Relaxed structures from a DFT study of an adlayer of Cp on Si-terminated C49-TiSi2(021) (axes a < c < b)

They can include metastable forms and reference structures, such as a clean host or a free molecule. Learned potentials proposed many of the starting structures, and made any amorphous part.

A slab (C5H5Si60Ti30), relaxed in rev-vdW-DF2 with the first 50 atoms held:
100
Lattice="11.7086 0 0 -1.6479 11.592 0 0 0 27.5" pbc="T T F"
Si 1.822 2.099 6
Si 10.859 4.418 6
Si 8.188 6.736 6
Si 5.517 9.055 6
Si 2.845 11.373 6
Si 8.806 2.053 6.371
Si 6.135 4.371 6.371
Si 3.464 6.689 6.371
Si 0.793 9.008 6.371
Si 9.83 11.326 6.371
Ti 7.108 0.096 7.026
Ti 4.437 2.414 7.026
Ti 1.766 4.732 7.026
Ti -0.906 7.051 7.026
Ti 8.132 9.369 7.026
Ti 11.299 2.226 7.299
Ti 8.627 4.544 7.299
Ti 5.956 6.863 7.299
Ti 3.285 9.181 7.299
Ti 0.614 11.499 7.299
Si 9.6 0.269 7.954
Si 6.929 2.587 7.954
Si 4.258 4.906 7.954
Si 1.586 7.224 7.954
Si -1.085 9.543 7.954
Si 4.876 0.222 8.325
Si 2.205 2.541 8.325
Si -0.466 4.859 8.325
Si 8.571 7.177 8.325
Si 5.9 9.496 8.325
Si 0.732 0.844 9.162
Si 9.77 3.162 9.162
Si 7.098 5.481 9.162
Si 4.427 7.799 9.162
Si 1.756 10.117 9.162
Si 7.717 0.797 9.533
Si 5.045 3.115 9.533
Si 2.374 5.434 9.533
Si -0.297 7.752 9.533
Si 8.74 10.07 9.533
Ti 3.347 1.158 10.188
Ti 0.676 3.477 10.188
Ti 9.713 5.795 10.188
Ti 7.042 8.114 10.188
Ti 4.371 10.432 10.188
Ti 10.209 0.97 10.46
Ti 7.538 3.289 10.46
Ti 4.866 5.607 10.46
Ti 2.195 7.926 10.46
Ti -0.476 10.244 10.46
Si 5.843 1.336 11.136
Si 3.177 3.652 11.125
Si 0.5 5.976 11.139
Si 9.541 8.291 11.139
Si 6.864 10.614 11.125
Si 1.147 1.325 11.507
Si 10.152 3.611 11.49
Si 7.489 5.923 11.49
Si 4.845 8.277 11.507
Si 2.177 10.603 11.508
Si 8.703 1.928 12.323
Si 6.027 4.251 12.324
Si 3.373 6.587 12.32
Si 0.709 8.911 12.303
Si 9.741 11.221 12.32
Si 3.927 1.828 12.812
Si 1.311 4.143 12.785
Si 10.306 6.478 12.844
Si 7.613 8.835 12.786
Si 4.952 11.1 12.812
Ti 11.258 2.179 13.335
Ti 8.564 4.471 13.346
Ti 5.916 6.816 13.336
Ti 3.251 9.136 13.323
Ti 0.574 11.46 13.324
Ti 6.464 2.051 13.619
Ti 3.78 4.372 13.6
Ti 1.135 6.715 13.582
Ti 10.184 9.024 13.582
Ti 7.491 11.313 13.6
Si -0.576 4.677 14.267
Si 8.409 7.043 14.269
Si 4.795 0.128 14.357
Si 2.118 2.451 14.363
Si 5.824 9.396 14.363
Si 8.917 2.112 14.634
Si 6.179 4.489 14.635
Si 3.557 6.794 14.634
Si 0.907 9.14 14.605
Si 9.921 11.433 14.634
H 8.596 4.503 16.124
C 9.309 5.323 16.055
C 10.752 5.163 16.232
C 8.952 6.729 16.235
H -0.595 4.249 16.724
C -0.494 6.478 16.72
H 7.998 6.961 16.727
C 10.193 7.369 16.721
H 0.541 6.69 16.988
H 10.261 8.423 16.99

A slab (C5H5Si60Ti30), relaxed in rev-vdW-DF2 with the first 50 atoms held:
100
Lattice="11.7086 0 0 -1.6479 11.592 0 0 0 27.5" pbc="T T F"
Si 1.822 2.099 6
Si 10.859 4.418 6
Si 8.188 6.736 6
Si 5.517 9.055 6
Si 2.845 11.373 6
Si 8.806 2.053 6.371
Si 6.135 4.371 6.371
Si 3.464 6.689 6.371
Si 0.793 9.008 6.371
Si 9.83 11.326 6.371
Ti 7.108 0.096 7.026
Ti 4.437 2.414 7.026
Ti 1.766 4.732 7.026
Ti -0.906 7.051 7.026
Ti 8.132 9.369 7.026
Ti 11.299 2.226 7.299
Ti 8.627 4.544 7.299
Ti 5.956 6.863 7.299
Ti 3.285 9.181 7.299
Ti 0.614 11.499 7.299
Si 9.6 0.269 7.954
Si 6.929 2.587 7.954
Si 4.258 4.906 7.954
Si 1.586 7.224 7.954
Si -1.085 9.543 7.954
Si 4.876 0.222 8.325
Si 2.205 2.541 8.325
Si -0.466 4.859 8.325
Si 8.571 7.177 8.325
Si 5.9 9.496 8.325
Si 0.732 0.844 9.162
Si 9.77 3.162 9.162
Si 7.098 5.481 9.162
Si 4.427 7.799 9.162
Si 1.756 10.117 9.162
Si 7.717 0.797 9.533
Si 5.045 3.115 9.533
Si 2.374 5.434 9.533
Si -0.297 7.752 9.533
Si 8.74 10.07 9.533
Ti 3.347 1.158 10.188
Ti 0.676 3.477 10.188
Ti 9.713 5.795 10.188
Ti 7.042 8.114 10.188
Ti 4.371 10.432 10.188
Ti 10.209 0.97 10.46
Ti 7.538 3.289 10.46
Ti 4.866 5.607 10.46
Ti 2.195 7.926 10.46
Ti -0.476 10.244 10.46
Si 3.176 3.655 11.137
Si 0.499 5.975 11.129
Si 9.537 8.29 11.131
Si 6.866 10.613 11.136
Si 5.849 1.346 11.181
Si 1.142 1.321 11.497
Si 10.177 3.638 11.504
Si 7.508 5.949 11.506
Si 4.843 8.269 11.499
Si 2.136 10.557 11.481
Si 8.705 1.942 12.329
Si 6.036 4.241 12.316
Si 3.366 6.569 12.314
Si 0.683 8.883 12.326
Si 9.723 11.213 12.313
Si 1.246 4.16 12.786
Si 10.29 6.461 12.798
Si 7.625 8.773 12.801
Si 3.922 1.835 12.916
Si 4.96 11.096 12.873
Ti 11.269 2.172 13.307
Ti 8.58 4.494 13.33
Ti 5.905 6.811 13.313
Ti 3.238 9.088 13.294
Ti 0.518 11.435 13.292
Ti 3.783 4.377 13.611
Ti 1.111 6.689 13.608
Ti 10.153 8.996 13.607
Ti 7.495 11.317 13.606
Ti 6.494 2.064 13.727
Si 2.978 11.533 14.272
Si 2.054 2.493 14.36
Si -0.553 4.769 14.362
Si 8.495 7.076 14.363
Si 5.843 9.35 14.365
Si 8.99 2.175 14.625
Si 6.219 4.526 14.611
Si 3.541 6.794 14.628
Si 0.891 9.134 14.637
Si 9.92 11.416 14.627
H 7.195 0.344 16.069
C 4.935 0.155 16.201
C 6.246 0.853 16.215
H 3.265 10.718 16.59
C 6.052 2.129 16.718
C 3.997 1.122 16.797
H 2.936 0.93 16.947
H 6.84 2.852 16.917
C 4.662 2.286 17.07
H 4.217 3.2 17.461

A slab (C5H5Si60Ti30), relaxed in rev-vdW-DF2 with the first 50 atoms held:
100
Lattice="11.7086 0 0 -1.6479 11.592 0 0 0 27.5" pbc="T T F"
Si 1.822 2.099 6
Si 10.859 4.418 6
Si 8.188 6.736 6
Si 5.517 9.055 6
Si 2.845 11.373 6
Si 8.806 2.053 6.371
Si 6.135 4.371 6.371
Si 3.464 6.689 6.371
Si 0.793 9.008 6.371
Si 9.83 11.326 6.371
Ti 7.108 0.096 7.026
Ti 4.437 2.414 7.026
Ti 1.766 4.732 7.026
Ti -0.906 7.051 7.026
Ti 8.132 9.369 7.026
Ti 11.299 2.226 7.299
Ti 8.627 4.544 7.299
Ti 5.956 6.863 7.299
Ti 3.285 9.181 7.299
Ti 0.614 11.499 7.299
Si 9.6 0.269 7.954
Si 6.929 2.587 7.954
Si 4.258 4.906 7.954
Si 1.586 7.224 7.954
Si -1.085 9.543 7.954
Si 4.876 0.222 8.325
Si 2.205 2.541 8.325
Si -0.466 4.859 8.325
Si 8.571 7.177 8.325
Si 5.9 9.496 8.325
Si 0.732 0.844 9.162
Si 9.77 3.162 9.162
Si 7.098 5.481 9.162
Si 4.427 7.799 9.162
Si 1.756 10.117 9.162
Si 7.717 0.797 9.533
Si 5.045 3.115 9.533
Si 2.374 5.434 9.533
Si -0.297 7.752 9.533
Si 8.74 10.07 9.533
Ti 3.347 1.158 10.188
Ti 0.676 3.477 10.188
Ti 9.713 5.795 10.188
Ti 7.042 8.114 10.188
Ti 4.371 10.432 10.188
Ti 10.209 0.97 10.46
Ti 7.538 3.289 10.46
Ti 4.866 5.607 10.46
Ti 2.195 7.926 10.46
Ti -0.476 10.244 10.46
Si 5.839 1.343 11.124
Si 3.18 3.652 11.124
Si 0.507 5.974 11.125
Si 9.537 8.291 11.145
Si 6.867 10.614 11.127
Si 1.151 1.323 11.514
Si 10.184 3.638 11.512
Si 7.486 5.927 11.491
Si 4.841 8.274 11.512
Si 2.172 10.601 11.514
Si 8.714 1.944 12.326
Si 6.029 4.25 12.318
Si 3.37 6.582 12.326
Si 0.709 8.903 12.32
Si 9.738 11.227 12.32
Si 3.926 1.825 12.802
Si 1.281 4.134 12.771
Si 4.936 11.125 12.77
Si 10.321 6.449 12.851
Si 7.608 8.804 12.861
Ti 11.252 2.175 13.339
Ti 8.572 4.475 13.334
Ti 5.898 6.799 13.338
Ti 3.242 9.128 13.338
Ti 0.57 11.449 13.343
Ti 6.455 2.049 13.603
Ti 3.789 4.361 13.604
Ti 1.123 6.678 13.607
Ti 10.178 9.025 13.561
Ti 7.476 11.325 13.609
Si -0.469 4.703 14.336
Si 8.417 6.984 14.258
Si 5.742 9.467 14.332
Si 4.792 0.132 14.359
Si 2.128 2.443 14.358
Si 8.883 2.147 14.643
Si 6.215 4.466 14.635
Si 3.548 6.779 14.643
Si 0.876 9.101 14.637
Si 9.909 11.419 14.637
C 8.741 7.258 16.225
H 9.548 7.992 16.361
H 9.896 5.335 16.596
H 6.921 8.572 16.57
C 8.954 5.871 16.682
C 7.374 7.589 16.669
C 7.783 5.408 17.241
C 6.81 6.466 17.232
H 7.625 4.408 17.641
H 5.793 6.388 17.614

A slab (C5H5Si60Ti30), relaxed in rev-vdW-DF2 with the first 50 atoms held:
100
Lattice="11.7086 0 0 -1.6479 11.592 0 0 0 27.5" pbc="T T F"
Si 1.822 2.099 6
Si 10.859 4.418 6
Si 8.188 6.736 6
Si 5.517 9.055 6
Si 2.845 11.373 6
Si 8.806 2.053 6.371
Si 6.135 4.371 6.371
Si 3.464 6.689 6.371
Si 0.793 9.008 6.371
Si 9.83 11.326 6.371
Ti 7.108 0.096 7.026
Ti 4.437 2.414 7.026
Ti 1.766 4.732 7.026
Ti -0.906 7.051 7.026
Ti 8.132 9.369 7.026
Ti 11.299 2.226 7.299
Ti 8.627 4.544 7.299
Ti 5.956 6.863 7.299
Ti 3.285 9.181 7.299
Ti 0.614 11.499 7.299
Si 9.6 0.269 7.954
Si 6.929 2.587 7.954
Si 4.258 4.906 7.954
Si 1.586 7.224 7.954
Si -1.085 9.543 7.954
Si 4.876 0.222 8.325
Si 2.205 2.541 8.325
Si -0.466 4.859 8.325
Si 8.571 7.177 8.325
Si 5.9 9.496 8.325
Si 0.732 0.844 9.162
Si 9.77 3.162 9.162
Si 7.098 5.481 9.162
Si 4.427 7.799 9.162
Si 1.756 10.117 9.162
Si 7.717 0.797 9.533
Si 5.045 3.115 9.533
Si 2.374 5.434 9.533
Si -0.297 7.752 9.533
Si 8.74 10.07 9.533
Ti 3.347 1.158 10.188
Ti 0.676 3.477 10.188
Ti 9.713 5.795 10.188
Ti 7.042 8.114 10.188
Ti 4.371 10.432 10.188
Ti 10.209 0.97 10.46
Ti 7.538 3.289 10.46
Ti 4.866 5.607 10.46
Ti 2.195 7.926 10.46
Ti -0.476 10.244 10.46
Si 5.839 1.344 11.124
Si 3.18 3.652 11.124
Si 0.506 5.974 11.126
Si 9.538 8.291 11.145
Si 6.867 10.616 11.126
Si 1.152 1.324 11.514
Si 10.182 3.639 11.512
Si 7.486 5.927 11.492
Si 4.84 8.275 11.512
Si 2.172 10.6 11.514
Si 8.713 1.944 12.326
Si 6.03 4.25 12.318
Si 3.37 6.582 12.326
Si 0.708 8.903 12.32
Si 9.738 11.228 12.32
Si 3.925 1.825 12.802
Si 1.282 4.134 12.769
Si 4.936 11.125 12.77
Si 10.319 6.451 12.857
Si 7.605 8.806 12.854
Ti 11.253 2.176 13.338
Ti 8.572 4.477 13.338
Ti 5.897 6.798 13.337
Ti 3.241 9.128 13.338
Ti 0.57 11.45 13.343
Ti 6.455 2.048 13.603
Ti 3.791 4.361 13.603
Ti 1.124 6.678 13.608
Ti 10.176 9.027 13.562
Ti 7.477 11.326 13.608
Si -0.47 4.699 14.332
Si 8.408 6.993 14.258
Si 5.744 9.471 14.333
Si 4.791 0.132 14.358
Si 2.128 2.444 14.358
Si 8.883 2.148 14.643
Si 6.216 4.464 14.635
Si 3.548 6.778 14.643
Si 0.875 9.1 14.637
Si 9.91 11.421 14.637
C 8.677 7.327 16.223
H 9.368 8.171 16.361
H 10.09 5.584 16.579
H 6.693 8.376 16.585
C 9.082 5.982 16.671
C 7.279 7.464 16.674
C 7.99 5.358 17.233
C 6.88 6.271 17.235
H 7.97 4.341 17.622
H 5.887 6.055 17.628

A slab (C5H5Si60Ti30), relaxed in rev-vdW-DF2 with the first 50 atoms held:
100
Lattice="11.7086 0 0 -1.6479 11.592 0 0 0 27.5" pbc="T T F"
Si 1.822 2.099 6
Si 10.859 4.418 6
Si 8.188 6.736 6
Si 5.517 9.055 6
Si 2.845 11.373 6
Si 8.806 2.053 6.371
Si 6.135 4.371 6.371
Si 3.464 6.689 6.371
Si 0.793 9.008 6.371
Si 9.83 11.326 6.371
Ti 7.108 0.096 7.026
Ti 4.437 2.414 7.026
Ti 1.766 4.732 7.026
Ti -0.906 7.051 7.026
Ti 8.132 9.369 7.026
Ti 11.299 2.226 7.299
Ti 8.627 4.544 7.299
Ti 5.956 6.863 7.299
Ti 3.285 9.181 7.299
Ti 0.614 11.499 7.299
Si 9.6 0.269 7.954
Si 6.929 2.587 7.954
Si 4.258 4.906 7.954
Si 1.586 7.224 7.954
Si -1.085 9.543 7.954
Si 4.876 0.222 8.325
Si 2.205 2.541 8.325
Si -0.466 4.859 8.325
Si 8.571 7.177 8.325
Si 5.9 9.496 8.325
Si 0.732 0.844 9.162
Si 9.77 3.162 9.162
Si 7.098 5.481 9.162
Si 4.427 7.799 9.162
Si 1.756 10.117 9.162
Si 7.717 0.797 9.533
Si 5.045 3.115 9.533
Si 2.374 5.434 9.533
Si -0.297 7.752 9.533
Si 8.74 10.07 9.533
Ti 3.347 1.158 10.188
Ti 0.676 3.477 10.188
Ti 9.713 5.795 10.188
Ti 7.042 8.114 10.188
Ti 4.371 10.432 10.188
Ti 10.209 0.97 10.46
Ti 7.538 3.289 10.46
Ti 4.866 5.607 10.46
Ti 2.195 7.926 10.46
Ti -0.476 10.244 10.46
Si 3.176 3.655 11.136
Si 0.5 5.972 11.131
Si 9.54 8.29 11.129
Si 6.867 10.614 11.137
Si 5.852 1.343 11.181
Si 1.139 1.321 11.498
Si 10.175 3.634 11.506
Si 7.512 5.951 11.505
Si 4.842 8.271 11.497
Si 2.137 10.556 11.48
Si 8.692 1.935 12.316
Si 6.04 4.254 12.329
Si 3.367 6.567 12.313
Si 0.684 8.881 12.325
Si 9.724 11.212 12.314
Si 1.247 4.147 12.802
Si 10.291 6.46 12.799
Si 7.638 8.774 12.786
Si 3.921 1.836 12.872
Si 4.959 11.096 12.916
Ti 11.255 2.167 13.313
Ti 8.584 4.49 13.33
Ti 5.907 6.824 13.307
Ti 3.234 9.077 13.291
Ti 0.527 11.44 13.293
Ti 3.784 4.376 13.606
Ti 1.112 6.682 13.607
Ti 10.161 8.997 13.608
Ti 7.495 11.316 13.611
Ti 6.473 2.081 13.727
Si 2.982 11.526 14.269
Si 2.07 2.464 14.366
Si -0.556 4.77 14.364
Si 8.494 7.079 14.362
Si 5.873 9.339 14.359
Si 8.949 2.156 14.611
Si 6.231 4.567 14.625
Si 3.54 6.79 14.627
Si 0.903 9.124 14.637
Si 9.922 11.417 14.628
H 4.707 2.538 16.078
C 4.795 0.272 16.198
C 5.328 1.658 16.221
H 3.774 0.123 16.578
C 6.614 1.617 16.732
C 4.216 11.047 16.796
H 7.236 2.486 16.937
H 4.152 9.97 16.941
C 6.937 0.255 17.078
H 6.248 11.515 17.475

A slab (C10H10Si60Ti30), relaxed in rev-vdW-DF2 with the first 50 atoms held:
110
Lattice="11.7086 0 0 -1.6479 11.592 0 0 0 27.5" pbc="T T F"
Si 1.822 2.099 6
Si 10.859 4.418 6
Si 8.188 6.736 6
Si 5.517 9.055 6
Si 2.845 11.373 6
Si 8.806 2.053 6.371
Si 6.135 4.371 6.371
Si 3.464 6.689 6.371
Si 0.793 9.008 6.371
Si 9.83 11.326 6.371
Ti 7.108 0.096 7.026
Ti 4.437 2.414 7.026
Ti 1.766 4.732 7.026
Ti -0.906 7.051 7.026
Ti 8.132 9.369 7.026
Ti 11.299 2.226 7.299
Ti 8.627 4.544 7.299
Ti 5.956 6.863 7.299
Ti 3.285 9.181 7.299
Ti 0.614 11.499 7.299
Si 9.6 0.269 7.954
Si 6.929 2.587 7.954
Si 4.258 4.906 7.954
Si 1.586 7.224 7.954
Si -1.085 9.543 7.954
Si 4.876 0.222 8.325
Si 2.205 2.541 8.325
Si -0.466 4.859 8.325
Si 8.571 7.177 8.325
Si 5.9 9.496 8.325
Si 0.732 0.844 9.162
Si 9.77 3.162 9.162
Si 7.098 5.481 9.162
Si 4.427 7.799 9.162
Si 1.756 10.117 9.162
Si 7.717 0.797 9.533
Si 5.045 3.115 9.533
Si 2.374 5.434 9.533
Si -0.297 7.752 9.533
Si 8.74 10.07 9.533
Ti 3.347 1.158 10.188
Ti 0.676 3.477 10.188
Ti 9.713 5.795 10.188
Ti 7.042 8.114 10.188
Ti 4.371 10.432 10.188
Ti 10.209 0.97 10.46
Ti 7.538 3.289 10.46
Ti 4.866 5.607 10.46
Ti 2.195 7.926 10.46
Ti -0.476 10.244 10.46
Si 3.172 3.658 11.136
Si 9.543 8.289 11.133
Si 6.863 10.616 11.13
Si 5.849 1.344 11.174
Si 0.503 5.984 11.175
Si 1.144 1.313 11.479
Si 10.142 3.6 11.471
Si 7.501 5.949 11.487
Si 4.835 8.265 11.487
Si 2.132 10.547 11.473
Si 8.688 1.925 12.332
Si 6.017 4.233 12.302
Si 3.355 6.563 12.316
Si 0.677 8.859 12.319
Si 9.717 11.197 12.301
Si 1.253 4.157 12.849
Si 7.619 8.792 12.772
Si 3.929 1.83 12.896
Si 10.29 6.466 12.906
Si 4.958 11.097 12.861
Ti 11.275 2.131 13.261
Ti 8.524 4.49 13.283
Ti 5.924 6.813 13.282
Ti 3.243 9.091 13.287
Ti 0.516 11.443 13.268
Ti 3.791 4.373 13.601
Ti 10.149 9.008 13.602
Ti 7.492 11.325 13.6
Ti 6.496 2.06 13.718
Ti 1.147 6.71 13.723
Si 2.079 2.429 14.346
Si 10.971 4.556 14.265
Si 2.972 11.53 14.261
Si 8.423 7.127 14.351
Si 5.844 9.353 14.357
Si 9.019 2.222 14.622
Si 6.219 4.522 14.595
Si 3.646 6.821 14.611
Si 0.898 9.201 14.607
Si 9.917 11.425 14.614
H 7.213 0.338 16.032
H 1.851 4.977 16.038
C 4.954 0.155 16.188
C 6.268 0.849 16.194
C -0.408 4.795 16.189
C 0.906 5.488 16.199
H -0.43 3.768 16.584
H 3.286 10.717 16.573
C 6.084 2.12 16.709
C 0.72 6.764 16.701
C 4.026 1.121 16.803
C 10.369 5.767 16.79
H 6.877 2.841 16.896
H 9.306 5.583 16.937
H 1.512 7.485 16.891
H 2.965 0.933 16.957
C 4.699 2.279 17.079
C -0.669 6.928 17.059
H -1.109 7.846 17.445
H 4.263 3.193 17.481

A slab (C10H10Si60Ti30), relaxed in rev-vdW-DF2 with the first 50 atoms held:
110
Lattice="11.7086 0 0 -1.6479 11.592 0 0 0 27.5" pbc="T T F"
Si 1.822 2.099 6
Si 10.859 4.418 6
Si 8.188 6.736 6
Si 5.517 9.055 6
Si 2.845 11.373 6
Si 8.806 2.053 6.371
Si 6.135 4.371 6.371
Si 3.464 6.689 6.371
Si 0.793 9.008 6.371
Si 9.83 11.326 6.371
Ti 7.108 0.096 7.026
Ti 4.437 2.414 7.026
Ti 1.766 4.732 7.026
Ti -0.906 7.051 7.026
Ti 8.132 9.369 7.026
Ti 11.299 2.226 7.299
Ti 8.627 4.544 7.299
Ti 5.956 6.863 7.299
Ti 3.285 9.181 7.299
Ti 0.614 11.499 7.299
Si 9.6 0.269 7.954
Si 6.929 2.587 7.954
Si 4.258 4.906 7.954
Si 1.586 7.224 7.954
Si -1.085 9.543 7.954
Si 4.876 0.222 8.325
Si 2.205 2.541 8.325
Si -0.466 4.859 8.325
Si 8.571 7.177 8.325
Si 5.9 9.496 8.325
Si 0.732 0.844 9.162
Si 9.77 3.162 9.162
Si 7.098 5.481 9.162
Si 4.427 7.799 9.162
Si 1.756 10.117 9.162
Si 7.717 0.797 9.533
Si 5.045 3.115 9.533
Si 2.374 5.434 9.533
Si -0.297 7.752 9.533
Si 8.74 10.07 9.533
Ti 3.347 1.158 10.188
Ti 0.676 3.477 10.188
Ti 9.713 5.795 10.188
Ti 7.042 8.114 10.188
Ti 4.371 10.432 10.188
Ti 10.209 0.97 10.46
Ti 7.538 3.289 10.46
Ti 4.866 5.607 10.46
Ti 2.195 7.926 10.46
Ti -0.476 10.244 10.46
Si 5.85 1.334 11.13
Si 3.168 3.661 11.13
Si 9.54 8.293 11.135
Si 0.508 5.978 11.175
Si 6.87 10.618 11.175
Si 1.14 1.313 11.486
Si 10.147 3.59 11.473
Si 7.506 5.95 11.481
Si 4.798 8.233 11.473
Si 2.163 10.587 11.486
Si 8.691 1.902 12.317
Si 6.023 4.242 12.303
Si 3.331 6.554 12.317
Si 0.681 8.884 12.315
Si 9.723 11.199 12.315
Si 3.937 1.838 12.757
Si 1.263 4.142 12.903
Si 10.291 6.466 12.859
Si 7.625 8.78 12.858
Si 4.946 11.107 12.904
Ti 11.252 2.123 13.285
Ti 8.539 4.49 13.27
Ti 5.915 6.767 13.27
Ti 3.19 9.12 13.285
Ti 0.582 11.464 13.277
Ti 6.461 2.055 13.605
Ti 3.796 4.368 13.604
Ti 10.161 9.009 13.597
Ti 1.13 6.714 13.716
Ti 7.511 11.338 13.716
Si 2.179 2.387 14.35
Si 10.994 4.563 14.26
Si 5.643 9.208 14.259
Si 4.727 0.175 14.351
Si 8.457 7.047 14.357
Si 8.922 2.233 14.605
Si 6.223 4.473 14.615
Si 3.627 6.83 14.605
Si 0.892 9.202 14.61
Si 10.007 11.452 14.61
H -0.673 7.169 16.05
H 8.219 9.63 16.057
C -0.54 4.906 16.19
C -0.036 6.303 16.206
C 5.961 9.423 16.189
C 7.267 10.13 16.21
H 10.152 4.74 16.576
H 5.948 8.392 16.571
C 1.254 6.293 16.707
C 7.062 11.402 16.714
C 0.55 4.116 16.788
C 5.015 10.381 16.787
H 9.492 0.542 16.908
H 0.515 3.037 16.931
H 1.859 7.176 16.898
H 3.953 10.185 16.926
C 1.608 4.939 17.059
C 5.67 11.55 17.062
H 6.864 0.869 17.448
H 2.578 4.628 17.445

A slab (C10H10Si60Ti30), relaxed in rev-vdW-DF2 with the first 50 atoms held:
110
Lattice="11.7086 0 0 -1.6479 11.592 0 0 0 27.5" pbc="T T F"
Si 1.822 2.099 6
Si 10.859 4.418 6
Si 8.188 6.736 6
Si 5.517 9.055 6
Si 2.845 11.373 6
Si 8.806 2.053 6.371
Si 6.135 4.371 6.371
Si 3.464 6.689 6.371
Si 0.793 9.008 6.371
Si 9.83 11.326 6.371
Ti 7.108 0.096 7.026
Ti 4.437 2.414 7.026
Ti 1.766 4.732 7.026
Ti -0.906 7.051 7.026
Ti 8.132 9.369 7.026
Ti 11.299 2.226 7.299
Ti 8.627 4.544 7.299
Ti 5.956 6.863 7.299
Ti 3.285 9.181 7.299
Ti 0.614 11.499 7.299
Si 9.6 0.269 7.954
Si 6.929 2.587 7.954
Si 4.258 4.906 7.954
Si 1.586 7.224 7.954
Si -1.085 9.543 7.954
Si 4.876 0.222 8.325
Si 2.205 2.541 8.325
Si -0.466 4.859 8.325
Si 8.571 7.177 8.325
Si 5.9 9.496 8.325
Si 0.732 0.844 9.162
Si 9.77 3.162 9.162
Si 7.098 5.481 9.162
Si 4.427 7.799 9.162
Si 1.756 10.117 9.162
Si 7.717 0.797 9.533
Si 5.045 3.115 9.533
Si 2.374 5.434 9.533
Si -0.297 7.752 9.533
Si 8.74 10.07 9.533
Ti 3.347 1.158 10.188
Ti 0.676 3.477 10.188
Ti 9.713 5.795 10.188
Ti 7.042 8.114 10.188
Ti 4.371 10.432 10.188
Ti 10.209 0.97 10.46
Ti 7.538 3.289 10.46
Ti 4.866 5.607 10.46
Ti 2.195 7.926 10.46
Ti -0.476 10.244 10.46
Si 3.174 3.657 11.135
Si 9.545 8.289 11.13
Si 6.863 10.616 11.13
Si 5.851 1.341 11.175
Si 0.504 5.981 11.175
Si 1.139 1.313 11.481
Si 10.14 3.596 11.473
Si 7.506 5.95 11.486
Si 4.835 8.268 11.486
Si 2.133 10.546 11.473
Si 8.674 1.917 12.317
Si 6.024 4.247 12.315
Si 3.357 6.562 12.315
Si 0.677 8.857 12.317
Si 9.718 11.197 12.303
Si 7.631 8.793 12.757
Si 3.925 1.829 12.858
Si 1.259 4.143 12.858
Si 10.288 6.47 12.904
Si 4.957 11.096 12.903
Ti 11.257 2.13 13.27
Ti 8.532 4.483 13.286
Ti 5.925 6.826 13.277
Ti 3.238 9.078 13.285
Ti 0.524 11.445 13.27
Ti 3.795 4.372 13.597
Ti 10.156 9.009 13.605
Ti 7.49 11.322 13.604
Ti 6.473 2.075 13.715
Ti 1.145 6.7 13.715
Si 10.985 4.571 14.259
Si 2.98 11.52 14.258
Si 2.092 2.41 14.358
Si 8.422 7.13 14.351
Si 5.874 9.341 14.35
Si 8.969 2.192 14.605
Si 6.235 4.563 14.611
Si 3.641 6.815 14.611
Si 0.908 9.188 14.605
Si 9.918 11.427 14.615
H 4.69 2.537 16.059
H 1.852 4.988 16.056
C 4.797 0.272 16.188
C 5.317 1.663 16.211
C -0.406 4.786 16.189
C 0.901 5.49 16.209
H 3.777 0.116 16.57
H -0.423 3.756 16.572
C 6.605 1.635 16.715
C 0.7 6.764 16.712
C 10.359 5.748 16.786
C 4.228 11.059 16.785
H 7.222 2.511 16.91
H 9.296 5.554 16.926
H 1.484 7.493 16.904
H 4.18 9.98 16.923
C 6.943 0.277 17.062
C -0.692 6.915 17.061
H 10.565 7.828 17.445
H 6.26 11.544 17.448
